Relaxed structures from a DFT study of CH3CH(CH)OH adsorbed on Rh(111)

They can include metastable forms and reference structures, such as a clean host or a free molecule. Learned potentials proposed many of the starting structures, and made any amorphous part.

A slab (C3H6ORh64), relaxed in rev-vdW-DF2 with the first 32 atoms held:
74
Lattice="10.7803 0 0 -5.3901 9.336 0 0 0 25" pbc="T T F"
Rh 0 1.556 6
Rh 2.695 1.556 6
Rh 5.39 1.556 6
Rh 8.085 1.556 6
Rh -1.347 3.89 6
Rh 1.347 3.89 6
Rh 4.043 3.89 6
Rh 6.738 3.89 6
Rh -2.695 6.224 6
Rh 0 6.224 6
Rh 2.695 6.224 6
Rh 5.39 6.224 6
Rh -4.043 8.558 6
Rh -1.348 8.558 6
Rh 1.348 8.558 6
Rh 4.043 8.558 6
Rh 1.347 0.778 8.2
Rh 4.043 0.778 8.2
Rh 6.738 0.778 8.2
Rh 9.433 0.778 8.2
Rh 0 3.112 8.2
Rh 2.695 3.112 8.2
Rh 5.39 3.112 8.2
Rh 8.085 3.112 8.2
Rh -1.347 5.446 8.2
Rh 1.347 5.446 8.2
Rh 4.043 5.446 8.2
Rh 6.738 5.446 8.2
Rh -2.695 7.78 8.2
Rh 0 7.78 8.2
Rh 2.695 7.78 8.2
Rh 5.39 7.78 8.2
Rh 2.699 0 10.367
Rh 5.379 0.005 10.379
Rh 10.773 0.005 10.367
Rh 1.349 2.333 10.372
Rh 4.044 2.33 10.366
Rh 6.731 2.335 10.362
Rh 9.417 2.339 10.363
Rh -0.012 4.675 10.358
Rh 2.687 4.67 10.365
Rh 5.383 4.668 10.365
Rh 8.075 4.674 10.371
Rh -4.046 7.008 10.366
Rh -1.352 7.007 10.363
Rh 1.336 7.012 10.379
Rh 4.034 7.006 10.363
Rh 2.674 9.335 10.387
Rh -0.027 1.569 12.53
Rh 2.64 1.588 12.526
Rh 8.076 1.573 12.524
Rh -1.363 3.901 12.533
Rh 1.322 3.909 12.531
Rh 4.027 3.912 12.532
Rh 6.713 3.884 12.532
Rh -2.699 6.248 12.534
Rh -0.021 6.222 12.522
Rh 2.692 6.215 12.527
Rh 5.386 6.226 12.528
Rh -4.068 8.56 12.533
Rh 4.05 8.565 12.527
Rh 5.359 1.564 12.616
Rh -1.371 8.577 12.63
Rh 1.377 8.554 12.585
C 4.509 0.508 14.155
H 3.638 1.027 14.623
H 0.745 7.559 14.794
O 1.088 8.48 14.793
C 5.404 0.027 15.277
H 6.766 1.7 15.353
C 6.084 1.163 16.03
H -0.593 8.759 15.977
H 5.332 1.876 16.397
H 6.655 0.769 16.882

A slab (C3H6ORh64), relaxed in rev-vdW-DF2 with the first 32 atoms held:
74
Lattice="10.7803 0 0 -5.3901 9.336 0 0 0 25" pbc="T T F"
Rh 0 1.556 6
Rh 2.695 1.556 6
Rh 5.39 1.556 6
Rh 8.085 1.556 6
Rh -1.347 3.89 6
Rh 1.347 3.89 6
Rh 4.043 3.89 6
Rh 6.738 3.89 6
Rh -2.695 6.224 6
Rh 0 6.224 6
Rh 2.695 6.224 6
Rh 5.39 6.224 6
Rh -4.043 8.558 6
Rh -1.348 8.558 6
Rh 1.348 8.558 6
Rh 4.043 8.558 6
Rh 1.347 0.778 8.2
Rh 4.043 0.778 8.2
Rh 6.738 0.778 8.2
Rh 9.433 0.778 8.2
Rh 0 3.112 8.2
Rh 2.695 3.112 8.2
Rh 5.39 3.112 8.2
Rh 8.085 3.112 8.2
Rh -1.347 5.446 8.2
Rh 1.347 5.446 8.2
Rh 4.043 5.446 8.2
Rh 6.738 5.446 8.2
Rh -2.695 7.78 8.2
Rh 0 7.78 8.2
Rh 2.695 7.78 8.2
Rh 5.39 7.78 8.2
Rh 2.68 0.005 10.363
Rh 5.391 -0.001 10.372
Rh 10.774 0.001 10.362
Rh 1.337 2.34 10.371
Rh 4.03 2.342 10.36
Rh 6.73 2.336 10.365
Rh 9.426 2.334 10.365
Rh -0.004 4.674 10.365
Rh 2.69 4.673 10.362
Rh 5.379 4.68 10.38
Rh 8.076 4.673 10.363
Rh -1.355 7.007 10.366
Rh 1.351 7.003 10.366
Rh 4.032 7.007 10.378
Rh 6.717 7.002 10.386
Rh 2.698 9.332 10.367
Rh -0.025 1.548 12.533
Rh 2.68 1.567 12.533
Rh 5.365 1.575 12.531
Rh 8.069 1.578 12.532
Rh -1.352 3.892 12.528
Rh 1.342 3.913 12.534
Rh 4.022 3.889 12.524
Rh 6.735 3.881 12.527
Rh -2.688 6.231 12.527
Rh -0.027 6.225 12.533
Rh -4.052 8.575 12.525
Rh -1.375 8.571 12.53
Rh 1.292 8.59 12.526
Rh 2.668 6.242 12.621
Rh 5.419 6.222 12.583
Rh 4.015 8.562 12.623
C 3.154 7.505 14.15
H 2.295 8.05 14.613
O 5.162 6.203 14.782
H 4.92 5.254 14.865
C 4.029 6.999 15.276
H 2.8 5.305 15.823
H 4.512 7.868 15.759
C 3.262 6.181 16.306
H 2.458 6.786 16.748
H 3.931 5.85 17.114

A slab (C3H6ORh64), relaxed in rev-vdW-DF2 with the first 32 atoms held:
74
Lattice="10.7803 0 0 -5.3901 9.336 0 0 0 25" pbc="T T F"
Rh 0 1.556 6
Rh 2.695 1.556 6
Rh 5.39 1.556 6
Rh 8.085 1.556 6
Rh -1.347 3.89 6
Rh 1.347 3.89 6
Rh 4.043 3.89 6
Rh 6.738 3.89 6
Rh -2.695 6.224 6
Rh 0 6.224 6
Rh 2.695 6.224 6
Rh 5.39 6.224 6
Rh -4.043 8.558 6
Rh -1.348 8.558 6
Rh 1.348 8.558 6
Rh 4.043 8.558 6
Rh 1.347 0.778 8.2
Rh 4.043 0.778 8.2
Rh 6.738 0.778 8.2
Rh 9.433 0.778 8.2
Rh 0 3.112 8.2
Rh 2.695 3.112 8.2
Rh 5.39 3.112 8.2
Rh 8.085 3.112 8.2
Rh -1.347 5.446 8.2
Rh 1.347 5.446 8.2
Rh 4.043 5.446 8.2
Rh 6.738 5.446 8.2
Rh -2.695 7.78 8.2
Rh 0 7.78 8.2
Rh 2.695 7.78 8.2
Rh 5.39 7.78 8.2
Rh 2.688 -0.001 10.366
Rh 5.381 0.006 10.371
Rh 8.075 0.005 10.363
Rh 10.775 -0.001 10.364
Rh 1.341 2.337 10.364
Rh 4.04 2.34 10.365
Rh 6.734 2.337 10.363
Rh 9.422 2.341 10.366
Rh -0.011 4.673 10.366
Rh 2.692 4.673 10.364
Rh 5.394 4.669 10.375
Rh 8.072 4.676 10.371
Rh -4.04 6.998 10.375
Rh -1.351 7.004 10.365
Rh 1.338 7.009 10.364
Rh 4.048 6.999 10.382
Rh -0.007 1.557 12.528
Rh 2.69 1.559 12.529
Rh 5.386 1.581 12.535
Rh 8.073 1.567 12.529
Rh -1.32 3.874 12.527
Rh 1.343 3.896 12.528
Rh 4.013 3.885 12.53
Rh -0.016 6.229 12.53
Rh 2.66 6.234 12.529
Rh -1.371 8.548 12.533
Rh -4.053 8.585 12.53
Rh 1.329 8.569 12.532
Rh 4.015 8.584 12.529
Rh 6.732 3.909 12.631
Rh -2.716 6.219 12.636
Rh 5.336 6.256 12.56
C 7.283 5.131 14.177
H 5.373 6.276 14.424
H 8.068 4.66 14.804
H 5.39 3.93 15.146
C 6.191 5.697 15.052
H -3.684 7.609 15.505
O 5.514 4.686 15.762
C 6.672 6.748 16.042
H -3.333 6.309 16.687
H 5.835 7.084 16.668

A slab (C3H6ORh64), relaxed in rev-vdW-DF2 with the first 32 atoms held:
74
Lattice="10.7803 0 0 -5.3901 9.336 0 0 0 25" pbc="T T F"
Rh 0 1.556 6
Rh 2.695 1.556 6
Rh 5.39 1.556 6
Rh 8.085 1.556 6
Rh -1.347 3.89 6
Rh 1.347 3.89 6
Rh 4.043 3.89 6
Rh 6.738 3.89 6
Rh -2.695 6.224 6
Rh 0 6.224 6
Rh 2.695 6.224 6
Rh 5.39 6.224 6
Rh -4.043 8.558 6
Rh -1.348 8.558 6
Rh 1.348 8.558 6
Rh 4.043 8.558 6
Rh 1.347 0.778 8.2
Rh 4.043 0.778 8.2
Rh 6.738 0.778 8.2
Rh 9.433 0.778 8.2
Rh 0 3.112 8.2
Rh 2.695 3.112 8.2
Rh 5.39 3.112 8.2
Rh 8.085 3.112 8.2
Rh -1.347 5.446 8.2
Rh 1.347 5.446 8.2
Rh 4.043 5.446 8.2
Rh 6.738 5.446 8.2
Rh -2.695 7.78 8.2
Rh 0 7.78 8.2
Rh 2.695 7.78 8.2
Rh 5.39 7.78 8.2
Rh 2.698 0.006 10.37
Rh 5.381 0.002 10.356
Rh 8.076 0.008 10.363
Rh 10.779 -0.001 10.369
Rh 1.348 2.334 10.362
Rh 4.038 2.326 10.366
Rh 6.736 2.326 10.372
Rh 9.427 2.336 10.361
Rh -0.005 4.676 10.365
Rh 2.691 4.671 10.368
Rh 5.387 4.669 10.367
Rh 8.078 4.675 10.366
Rh -4.042 7.007 10.374
Rh -1.344 7.008 10.374
Rh 1.334 7.007 10.363
Rh 4.037 7.005 10.364
Rh -0.008 1.563 12.529
Rh 2.65 1.598 12.531
Rh 8.113 1.577 12.531
Rh -1.354 3.895 12.526
Rh 1.342 3.897 12.53
Rh 4.042 3.892 12.536
Rh 6.726 3.893 12.534
Rh 0.007 6.186 12.537
Rh 2.688 6.231 12.538
Rh 5.369 6.221 12.534
Rh 4.035 8.561 12.537
Rh 5.386 1.596 12.621
Rh -2.699 6.201 12.56
Rh 1.386 8.541 12.599
Rh -4.073 8.578 12.564
Rh -1.358 8.561 12.618
H -2.744 7.766 13.567
C 5.42 0.009 13.806
H 0.949 7.514 15.272
C 0.1 9.285 15.317
H 6.395 0.524 15.611
H 3.363 0.001 15.694
H 4.15 1.608 15.699
O 0.21 7.931 15.76
C 4.266 0.554 15.99
H 4.384 0.491 17.08

A slab (C3H6ORh64), relaxed in rev-vdW-DF2 with the first 32 atoms held:
74
Lattice="10.7803 0 0 -5.3901 9.336 0 0 0 25" pbc="T T F"
Rh 0 1.556 6
Rh 2.695 1.556 6
Rh 5.39 1.556 6
Rh 8.085 1.556 6
Rh -1.347 3.89 6
Rh 1.347 3.89 6
Rh 4.043 3.89 6
Rh 6.738 3.89 6
Rh -2.695 6.224 6
Rh 0 6.224 6
Rh 2.695 6.224 6
Rh 5.39 6.224 6
Rh -4.043 8.558 6
Rh -1.348 8.558 6
Rh 1.348 8.558 6
Rh 4.043 8.558 6
Rh 1.347 0.778 8.2
Rh 4.043 0.778 8.2
Rh 6.738 0.778 8.2
Rh 9.433 0.778 8.2
Rh 0 3.112 8.2
Rh 2.695 3.112 8.2
Rh 5.39 3.112 8.2
Rh 8.085 3.112 8.2
Rh -1.347 5.446 8.2
Rh 1.347 5.446 8.2
Rh 4.043 5.446 8.2
Rh 6.738 5.446 8.2
Rh -2.695 7.78 8.2
Rh 0 7.78 8.2
Rh 2.695 7.78 8.2
Rh 5.39 7.78 8.2
Rh 2.69 0.003 10.363
Rh 5.391 0.005 10.374
Rh 8.089 0.006 10.375
Rh 10.767 0.005 10.363
Rh 1.339 2.342 10.361
Rh 4.042 2.333 10.369
Rh 6.74 2.34 10.37
Rh 9.423 2.336 10.357
Rh -0.002 4.66 10.373
Rh 2.689 4.669 10.362
Rh 5.391 4.668 10.362
Rh 8.08 4.66 10.366
Rh -1.351 7.003 10.367
Rh 1.341 7.009 10.365
Rh 4.038 7.01 10.366
Rh 6.734 7.005 10.368
Rh 2.688 1.558 12.536
Rh 1.377 3.911 12.53
Rh 4.036 3.897 12.528
Rh 6.694 3.932 12.531
Rh -2.695 6.225 12.537
Rh -0.011 6.226 12.533
Rh 2.689 6.229 12.526
Rh 5.385 6.23 12.53
Rh 4.051 8.52 12.539
Rh -4.048 8.564 12.537
Rh -1.369 8.555 12.534
Rh 0.041 1.538 12.592
Rh 5.361 1.576 12.564
Rh 8.075 1.558 12.62
Rh -1.353 3.928 12.625
Rh 1.344 8.535 12.561
H 6.684 0.76 13.57
C -1.31 2.335 13.805
H -0.285 0.546 15.268
C -1.267 2.243 15.316
H 0.791 2.904 15.529
O 9.692 0.882 15.717
H 8.516 2.525 15.696
H -0.412 4.215 15.661
C -0.206 3.165 15.917
H -0.207 3.052 17.01
